Relaxed surfaces of Y2ZrN3 (P-3m1)

Miller indices refer to the conventional cell with roughly a = 3.4 Å, c = 8.3 Å. A slab's termination, or an adsorbate's site, needn't be the most stable one. Unless it was free, the lattice is the bulk crystal's, which may come from another functional.

A (10-12) slab (9 N, 6 Y and 3 Zr atoms), relaxed in RPBE:
18
Lattice="3.3942 0 0 0 10.2443 0 0 0 20.2627" pbc="T T F"
Y 1.697 1.704 7.711
N 0 3.431 7.689
Y 1.697 5.198 7.749
N 0 6.982 7.79
N 0 10.124 7.764
Zr 1.697 8.538 7.959
N 1.697 1.748 10.131
Y 0 3.461 10.082
N 1.697 5.239 10.142
Zr 0 6.87 10.131
N 1.697 8.502 10.121
Y 0 0.036 10.181
Zr 1.697 5.203 12.304
N 0 3.616 12.499
N 0 6.759 12.473
Y 1.697 8.543 12.514
N 0 0.065 12.574
Y 1.697 1.792 12.551

A (10-12) slab with H added as an adsorbate (1 H, 18 N, 12 Y and 6 Zr atoms), relaxed in RPBE with the first 24 atoms held:
37
Lattice="6.7884 0 0 0 10.2443 0 0 0 20.2627" pbc="T T F"
N 0 3.431 6.439
N 3.394 3.431 6.439
Y 1.697 1.704 6.461
Y 5.091 1.704 6.461
Y 1.697 5.198 6.499
Y 5.091 5.198 6.499
N 0 6.982 6.54
N 3.394 6.982 6.54
N 0 10.124 6.514
N 3.394 10.124 6.514
Zr 1.697 8.538 6.709
Zr 5.091 8.538 6.709
Y 0 3.461 8.832
Y 3.394 3.461 8.832
Y 0 0.036 8.931
Y 3.394 0.036 8.931
N 1.697 1.748 8.881
N 5.091 1.748 8.881
N 1.697 5.239 8.892
N 5.091 5.239 8.892
Zr 0 6.87 8.881
Zr 3.394 6.87 8.881
N 1.697 8.502 8.871
N 5.091 8.502 8.871
Zr 1.7 5.199 11.044
Zr 5.088 5.2 11.044
N 0 6.686 11.072
N 0 0.173 11.224
N 0 3.632 11.241
N 3.394 3.643 11.237
N 3.394 6.783 11.217
N 3.394 0.052 11.344
Y 1.691 1.799 11.295
Y 5.098 1.799 11.295
Y 1.637 8.572 11.455
Y 5.151 8.572 11.455
H 0 8.446 13.055

A (10-12) slab with H added as an adsorbate (1 H, 18 N, 12 Y and 6 Zr atoms), relaxed in RPBE with the first 24 atoms held:
37
Lattice="6.7884 0 0 0 10.2443 0 0 0 20.2627" pbc="T T F"
N 0 3.431 6.439
N 3.394 3.431 6.439
Y 1.697 1.704 6.461
Y 5.091 1.704 6.461
Y 1.697 5.198 6.499
Y 5.091 5.198 6.499
N 0 6.982 6.54
N 3.394 6.982 6.54
N 0 10.124 6.514
N 3.394 10.124 6.514
Zr 1.697 8.538 6.709
Zr 5.091 8.538 6.709
Y 0 3.461 8.832
Y 3.394 3.461 8.832
Y 0 0.036 8.931
Y 3.394 0.036 8.931
N 1.697 1.748 8.881
N 5.091 1.748 8.881
N 1.697 5.239 8.892
N 5.091 5.239 8.892
Zr 0 6.87 8.881
Zr 3.394 6.87 8.881
N 1.697 8.502 8.871
N 5.091 8.502 8.871
Zr 1.686 5.209 11.052
Zr 5.102 5.209 11.052
N 0 6.754 11.24
Y 1.741 8.472 11.234
Y 5.048 8.472 11.234
N 3.394 0.075 11.328
Y 1.745 1.865 11.282
Y 5.043 1.865 11.281
N 0 3.6 11.254
N 3.394 3.586 11.258
N 3.394 6.755 11.252
N 0 0.064 11.46
H 6.782 0.058 12.501

A (10-12) slab with H added as an adsorbate (1 H, 18 N, 12 Y and 6 Zr atoms), relaxed in RPBE with the first 24 atoms held:
37
Lattice="6.7884 0 0 0 10.2443 0 0 0 20.2627" pbc="T T F"
N 0 3.431 6.439
N 3.394 3.431 6.439
Y 1.697 1.704 6.461
Y 5.091 1.704 6.461
Y 1.697 5.198 6.499
Y 5.091 5.198 6.499
N 0 6.982 6.54
N 3.394 6.982 6.54
N 0 10.124 6.514
N 3.394 10.124 6.514
Zr 1.697 8.538 6.709
Zr 5.091 8.538 6.709
Y 0 3.461 8.832
Y 3.394 3.461 8.832
Y 0 0.036 8.931
Y 3.394 0.036 8.931
N 1.697 1.748 8.881
N 5.091 1.748 8.881
N 1.697 5.239 8.892
N 5.091 5.239 8.892
Zr 0 6.87 8.881
Zr 3.394 6.87 8.881
N 1.697 8.502 8.871
N 5.091 8.502 8.871
Zr 5.091 5.22 11.049
N 3.44 6.78 11.138
N 6.743 6.78 11.138
N 0.005 3.618 11.241
N 3.389 3.618 11.241
N 0.001 0.057 11.321
N 3.393 0.057 11.321
Y 1.697 1.759 11.312
Y 5.091 1.801 11.304
Zr 1.697 5.137 11.291
Y 1.697 8.512 11.283
Y 5.091 8.558 11.278
H 1.697 5.538 13.212

A (10-12) slab with OH added as an adsorbate (1 H, 18 N, 1 O, 12 Y and 6 Zr atoms), relaxed in RPBE with the first 24 atoms held:
38
Lattice="6.7884 0 0 0 10.2443 0 0 0 20.2627" pbc="T T F"
N 0 3.431 6.439
N 3.394 3.431 6.439
Y 1.697 1.704 6.461
Y 5.091 1.704 6.461
Y 1.697 5.198 6.499
Y 5.091 5.198 6.499
N 0 6.982 6.54
N 3.394 6.982 6.54
N 0 10.124 6.514
N 3.394 10.124 6.514
Zr 1.697 8.538 6.709
Zr 5.091 8.538 6.709
Y 0 3.461 8.832
Y 3.394 3.461 8.832
Y 0 0.036 8.931
Y 3.394 0.036 8.931
N 1.697 1.748 8.881
N 5.091 1.748 8.881
N 1.697 5.239 8.892
N 5.091 5.239 8.892
Zr 0 6.87 8.881
Zr 3.394 6.87 8.881
N 1.697 8.502 8.871
N 5.091 8.502 8.871
Zr 1.699 5.198 11.043
Zr 5.09 5.197 11.043
N 0 6.68 11.065
N 0 0.214 11.226
N 0 3.637 11.24
N 3.394 3.649 11.239
N 3.394 6.791 11.217
Y 1.69 1.802 11.289
Y 5.098 1.802 11.288
N 3.394 0.039 11.351
Y 1.64 8.558 11.473
Y 5.149 8.557 11.473
O -0.001 8.42 13.198
H 6.788 9.25 13.702

A (10-12) slab with OH added as an adsorbate (1 H, 18 N, 1 O, 12 Y and 6 Zr atoms), relaxed in RPBE with the first 24 atoms held:
38
Lattice="6.7884 0 0 0 10.2443 0 0 0 20.2627" pbc="T T F"
N 0 3.431 6.439
N 3.394 3.431 6.439
Y 1.697 1.704 6.461
Y 5.091 1.704 6.461
Y 1.697 5.198 6.499
Y 5.091 5.198 6.499
N 0 6.982 6.54
N 3.394 6.982 6.54
N 0 10.124 6.514
N 3.394 10.124 6.514
Zr 1.697 8.538 6.709
Zr 5.091 8.538 6.709
Y 0 3.461 8.832
Y 3.394 3.461 8.832
Y 0 0.036 8.931
Y 3.394 0.036 8.931
N 1.697 1.748 8.881
N 5.091 1.748 8.881
N 1.697 5.239 8.892
N 5.091 5.239 8.892
Zr 0 6.87 8.881
Zr 3.394 6.87 8.881
N 1.697 8.502 8.871
N 5.091 8.502 8.871
Zr 1.697 5.218 11.046
Zr 5.091 5.192 11.054
N 3.395 3.64 11.242
N 6.788 3.64 11.242
N 3.409 6.753 11.154
N 6.773 6.753 11.154
N 3.416 0.096 11.29
N 6.767 0.096 11.29
Y 1.697 1.804 11.299
Y 5.091 1.778 11.308
Y 5.091 8.555 11.275
Y 1.697 8.591 11.662
O 1.697 8.433 13.732
H 1.697 8.352 14.69

A (10-12) slab with OH added as an adsorbate (1 H, 18 N, 1 O, 12 Y and 6 Zr atoms), relaxed in RPBE with the first 24 atoms held:
38
Lattice="6.7884 0 0 0 10.2443 0 0 0 20.2627" pbc="T T F"
N 0 3.431 6.439
N 3.394 3.431 6.439
Y 1.697 1.704 6.461
Y 5.091 1.704 6.461
Y 1.697 5.198 6.499
Y 5.091 5.198 6.499
N 0 6.982 6.54
N 3.394 6.982 6.54
N 0 10.124 6.514
N 3.394 10.124 6.514
Zr 1.697 8.538 6.709
Zr 5.091 8.538 6.709
Y 0 3.461 8.832
Y 3.394 3.461 8.832
Y 0 0.036 8.931
Y 3.394 0.036 8.931
N 1.697 1.748 8.881
N 5.091 1.748 8.881
N 1.697 5.239 8.892
N 5.091 5.239 8.892
Zr 0 6.87 8.881
Zr 3.394 6.87 8.881
N 1.697 8.502 8.871
N 5.091 8.502 8.871
Zr 1.695 5.209 11.04
N 0.022 3.606 11.222
N 3.383 3.61 11.233
N 0.031 6.766 11.153
N 3.357 6.774 11.155
N 3.395 0.057 11.323
N 6.787 0.055 11.322
Y 1.697 1.805 11.299
Y 5.093 1.759 11.304
Y 5.09 8.528 11.262
Y 1.695 8.558 11.275
Zr 5.101 5.151 11.367
O 5.115 5.316 13.403
H 4.352 5.239 13.989

A (10-12) slab with N added as an adsorbate (19 N, 12 Y and 6 Zr atoms), relaxed in RPBE with the first 24 atoms held:
37
Lattice="6.7884 0 0 0 10.2443 0 0 0 20.2627" pbc="T T F"
N 0 3.431 6.439
N 3.394 3.431 6.439
Y 1.697 1.704 6.461
Y 5.091 1.704 6.461
Y 1.697 5.198 6.499
Y 5.091 5.198 6.499
N 0 6.982 6.54
N 3.394 6.982 6.54
N 0 10.124 6.514
N 3.394 10.124 6.514
Zr 1.697 8.538 6.709
Zr 5.091 8.538 6.709
Y 0 3.461 8.832
Y 3.394 3.461 8.832
Y 0 0.036 8.931
Y 3.394 0.036 8.931
N 1.697 1.748 8.881
N 5.091 1.748 8.881
N 1.697 5.239 8.892
N 5.091 5.239 8.892
Zr 0 6.87 8.881
Zr 3.394 6.87 8.881
N 1.697 8.502 8.871
N 5.091 8.502 8.871
N 3.394 0.057 11.062
Zr 1.704 5.2 11.054
Zr 5.084 5.2 11.054
N 3.394 3.634 11.249
N 0 6.79 11.199
N 3.394 6.763 11.196
N 0 0.056 11.309
N 0 3.617 11.267
Y 1.706 1.787 11.376
Y 5.082 1.787 11.376
Y 1.708 8.574 11.36
Y 5.08 8.574 11.36
N 3.394 0.019 12.451

A (10-12) slab with N added as an adsorbate (19 N, 12 Y and 6 Zr atoms), relaxed in RPBE with the first 24 atoms held:
37
Lattice="6.7884 0 0 0 10.2443 0 0 0 20.2627" pbc="T T F"
N 0 3.431 6.439
N 3.394 3.431 6.439
Y 1.697 1.704 6.461
Y 5.091 1.704 6.461
Y 1.697 5.198 6.499
Y 5.091 5.198 6.499
N 0 6.982 6.54
N 3.394 6.982 6.54
N 0 10.124 6.514
N 3.394 10.124 6.514
Zr 1.697 8.538 6.709
Zr 5.091 8.538 6.709
Y 0 3.461 8.832
Y 3.394 3.461 8.832
Y 0 0.036 8.931
Y 3.394 0.036 8.931
N 1.697 1.748 8.881
N 5.091 1.748 8.881
N 1.697 5.239 8.892
N 5.091 5.239 8.892
Zr 0 6.87 8.881
Zr 3.394 6.87 8.881
N 1.697 8.502 8.871
N 5.091 8.502 8.871
N 0 3.548 11.025
Zr 1.689 5.181 11.149
Zr 5.1 5.18 11.148
N 3.395 3.63 11.238
N 3.395 6.72 11.205
N 0.001 6.833 11.153
N 0 0.062 11.333
N 3.394 0.085 11.33
Y 1.71 1.766 11.333
Y 5.078 1.763 11.331
Y 1.688 8.54 11.253
Y 5.1 8.537 11.254
N 0.006 4.08 12.328

A (10-12) slab with Y2 beyond the crystal's formula (30 N, 22 Y and 10 Zr atoms), relaxed in r2SCAN:
62
Lattice="3.3661 0 0 0 20.3216 0 0 0 27.3845" pbc="T T F"
Y 1.683 1.464 7.627
Y 1.683 12.142 7.643
N 0 13.652 7.717
N 0 20.18 7.74
Y 1.683 15.419 7.809
N 0 17.077 7.872
Zr 1.683 18.588 7.976
N 1.683 1.785 9.919
N 1.683 11.873 9.926
Y 0 10.066 10.05
Y 0 0.083 10.134
Y 0 3.58 10.057
Y 0 13.618 10.132
N 1.683 18.592 10.073
N 1.683 8.327 10.205
N 1.683 15.38 10.167
Zr 0 16.942 10.205
N 1.683 5.273 10.292
Zr 0 6.802 10.365
N 0 10.234 12.418
N 0 0.082 12.477
Y 1.683 1.814 12.464
N 0 3.545 12.469
N 0 6.751 12.462
Y 1.683 11.94 12.482
Zr 1.683 15.307 12.51
N 0 16.897 12.494
Y 1.683 18.658 12.48
Zr 1.683 5.101 12.56
Y 1.683 8.543 12.563
N 0 13.698 12.563
Y 0 0.07 14.821
Zr 0 3.512 14.825
N 1.683 15.236 14.822
N 1.683 1.862 14.922
N 1.683 5.068 14.915
Y 0 6.799 14.92
N 1.683 8.531 14.908
Y 0 10.277 14.904
N 1.683 12.037 14.891
Zr 0 13.627 14.875
Y 0 16.994 14.903
N 1.683 18.7 14.966
Zr 1.683 1.811 17.02
N 0 3.34 17.092
N 0 0.286 17.18
Zr 1.683 11.992 17.18
N 0 13.554 17.218
Y 1.683 5.033 17.327
Y 1.683 8.529 17.25
N 0 10.343 17.311
Y 1.683 15.317 17.253
Y 1.683 18.868 17.335
N 0 6.828 17.465
N 0 17.061 17.458
Zr 0 10.346 19.408
N 1.683 11.858 19.512
N 1.683 8.755 19.644
Y 0 13.515 19.576
N 1.683 15.282 19.668
Y 0 16.792 19.741
Y 0 7.148 19.757

A (10-12) slab with N2Y4 beyond the crystal's formula (26 N, 20 Y and 8 Zr atoms), relaxed in r2SCAN:
54
Lattice="3.3661 0 0 0 20.3216 0 0 0 24.997" pbc="T T F"
Y 1.683 12.225 7.584
Y 1.683 4.992 7.749
N 0 13.755 7.686
Y 1.683 1.652 7.807
N 0 3.431 7.771
Y 1.683 15.508 7.811
N 0 17.168 7.919
N 0 20.242 7.854
Zr 1.683 18.704 8.046
N 1.683 11.902 9.841
Y 0 10.088 9.957
N 1.683 1.737 10.121
N 1.683 5.201 10.117
N 1.683 8.332 10.107
Y 0 13.651 10.103
N 1.683 15.428 10.147
Y 0 3.475 10.174
Zr 0 6.825 10.192
N 1.683 18.618 10.158
Y 0 0.062 10.253
Zr 0 16.994 10.262
N 0 10.209 12.314
N 0 6.723 12.378
Y 1.683 8.507 12.442
Y 1.683 11.927 12.382
Zr 1.683 5.143 12.498
N 0 13.692 12.487
Zr 1.683 15.304 12.498
N 0 16.915 12.51
Y 1.683 1.779 12.555
N 0 3.562 12.619
Y 1.683 18.68 12.615
N 0 0.077 12.683
Y 0 10.223 14.744
Zr 0 13.613 14.735
Zr 0 3.46 14.805
Y 0 6.81 14.823
N 1.683 11.989 14.839
N 1.683 1.954 14.89
N 1.683 5.085 14.88
N 1.683 8.548 14.876
N 1.683 15.179 14.85
Y 0 16.956 14.894
Y 0 0.198 15.04
N 1.683 18.705 15.156
Zr 1.683 11.904 16.951
N 0 10.365 17.143
N 0 13.439 17.078
Y 1.683 5.293 17.248
N 0 6.855 17.226
Y 1.683 8.633 17.19
Y 1.683 15.1 17.186
N 0 16.852 17.311
Y 1.683 18.382 17.413

A (10-12) slab with NY2Zr beyond the crystal's formula (13 N, 10 Y and 5 Zr atoms), relaxed in r2SCAN:
28
Lattice="3.3661 0 0 0 10.1608 0 0 0 24.997" pbc="T T F"
Y 1.683 1.505 7.672
N 0 10.055 7.74
Y 1.683 5.324 7.753
N 0 6.913 7.841
Zr 1.683 8.465 7.97
N 1.683 1.751 9.981
N 1.683 5.225 10.131
N 1.683 8.429 10.074
Y 0 0.054 10.155
Y 0 3.472 10.159
Zr 0 6.781 10.182
N 0 0.062 12.498
Y 1.683 1.793 12.518
N 0 3.542 12.509
Zr 1.683 5.143 12.498
N 0 6.743 12.488
Y 1.683 8.493 12.479
Y 0 0.071 14.842
Zr 0 3.505 14.815
Y 0 6.813 14.838
N 1.683 1.856 14.923
N 1.683 5.06 14.866
N 1.683 8.535 15.016
Zr 1.683 1.82 17.027
N 0 3.372 17.156
Y 1.683 4.962 17.244
N 0 0.231 17.257
Y 1.683 8.781 17.325

A (10-14) slab (21 N, 14 Y and 7 Zr atoms), relaxed in r2SCAN:
42
Lattice="3.3661 0 0 0 14.3254 0 0 0 26.6266" pbc="T T F"
Y 1.683 1.109 7.673
N 1.683 8.191 8.105
N 0 2.524 8.252
Zr 0 9.395 8.406
N 1.683 11.035 8.82
Y 1.683 4.139 8.909
Y 0 12.643 9.194
N 0 5.647 9.603
N 1.683 0.116 9.723
Zr 1.683 7.15 9.893
N 0 8.704 10.442
Y 0 1.68 10.508
N 1.683 3.345 11.129
Y 1.683 10.4 11.075
N 0 12.029 11.531
Zr 0 4.829 11.714
Y 1.683 13.63 12.103
N 1.683 6.341 12.164
N 0 0.935 12.801
Y 0 7.981 12.759
Zr 1.683 2.461 13.313
N 1.683 9.624 13.313
N 0 3.988 13.826
Y 0 11.267 13.868
Y 1.683 5.618 14.524
N 1.683 12.907 14.463
Zr 0 0.094 14.912
N 0 7.219 15.096
N 1.683 1.578 15.497
Y 1.683 8.848 15.551
Y 0 3.242 16.119
N 0 10.544 16.185
Zr 1.683 12.098 16.734
N 1.683 4.807 16.904
N 0 13.601 17.024
Y 0 6.605 17.432
Y 1.683 0.783 17.717
N 1.683 8.213 17.806
Zr 0 9.853 18.221
N 0 2.399 18.374
N 1.683 11.057 18.522
Y 1.683 3.813 18.954

A (10-11) slab (30 N, 20 Y and 10 Zr atoms), relaxed in r2SCAN with the first 22 atoms held:
60
Lattice="6.7322 0 0 1.683 8.8175 0 0 0 29.056" pbc="T T F"
Zr 3.366 5.926 12.228
Zr 6.732 5.926 12.228
N 1.683 4.417 12.729
N 5.049 4.417 12.729
Y 3.366 2.687 13.152
Y 6.732 2.687 13.152
N 1.683 1.036 13.603
N 5.049 1.036 13.603
Y 1.683 8.201 14.054
Y 5.049 8.201 14.054
N 3.366 6.472 14.478
N 6.732 6.472 14.478
Zr 1.683 4.962 14.979
Zr 5.049 4.962 14.979
N 3.366 3.453 15.48
N 6.732 3.453 15.48
Y 1.683 1.724 15.904
Y 5.049 1.724 15.904
N 3.366 0.072 16.355
N 6.732 0.072 16.355
Y 3.366 7.238 16.806
Y 6.732 7.238 16.806
Y 6.73 4.264 7.603
N 1.517 2.833 8.151
N 5.207 2.838 8.152
Y 3.374 1.466 8.457
Y 6.726 1.199 8.575
N 3.377 8.342 9.091
N 6.684 8.394 9.102
Zr 1.724 6.916 9.645
Zr 5.038 7.008 9.594
N 6.747 5.345 9.775
N 3.344 5.49 10.089
Y 1.692 3.679 10.324
Y 5.029 3.704 10.319
N 3.364 2.03 10.741
N 6.733 1.989 10.833
Y 1.69 0.417 11.318
Y 5.043 0.41 11.314
N 1.672 7.453 11.697
N 5.065 7.46 11.692
N 5.036 5.545 17.29
N 1.697 5.552 17.279
Zr 6.724 4.041 17.662
Zr 3.375 4.059 17.662
N 1.676 2.506 18.194
N 5.054 2.457 18.273
Y 3.408 0.672 18.704
Y 6.695 0.688 18.698
N 6.735 7.811 19.046
N 3.361 7.992 19.417
Y 5.068 6.215 19.617
Y 1.657 6.268 19.584
N 3.401 4.528 19.859
N 6.706 4.562 19.889
Zr 1.685 3.131 20.197
Zr 5.041 2.966 20.311
N 3.229 1.723 20.808
N 6.874 1.724 20.811
Y 1.68 0.285 21.465

A (10-11) slab (15 N, 10 Y and 5 Zr atoms), relaxed in r2SCAN with the first 11 atoms held:
30
Lattice="3.3661 0 0 1.683 8.8175 0 0 0 28.6323" pbc="T T F"
Zr 3.366 5.926 12.228
N 1.683 4.417 12.729
Y 3.366 2.687 13.152
N 1.683 1.036 13.603
Y 1.683 8.201 14.054
N 3.366 6.472 14.478
Zr 1.683 4.962 14.979
N 3.366 3.453 15.48
Y 1.683 1.724 15.904
N 3.366 0.072 16.355
Y 3.366 7.238 16.806
Y 3.366 4.54 7.689
N 1.683 3.025 8.103
Y 3.366 1.317 8.575
N 3.366 8.436 9.092
Zr 1.683 6.987 9.548
N 3.366 5.379 9.92
Y 1.683 3.697 10.412
N 3.366 1.994 10.791
Y 1.683 0.383 11.33
N 1.683 7.429 11.713
N 1.683 5.503 17.247
Zr 3.366 4.013 17.706
N 1.683 2.491 18.216
Y 3.366 0.636 18.827
N 3.366 7.809 19.039
Y 1.683 6.241 19.558
N 3.366 4.642 19.794
Zr 1.683 2.99 20.326
N 3.366 1.888 20.684
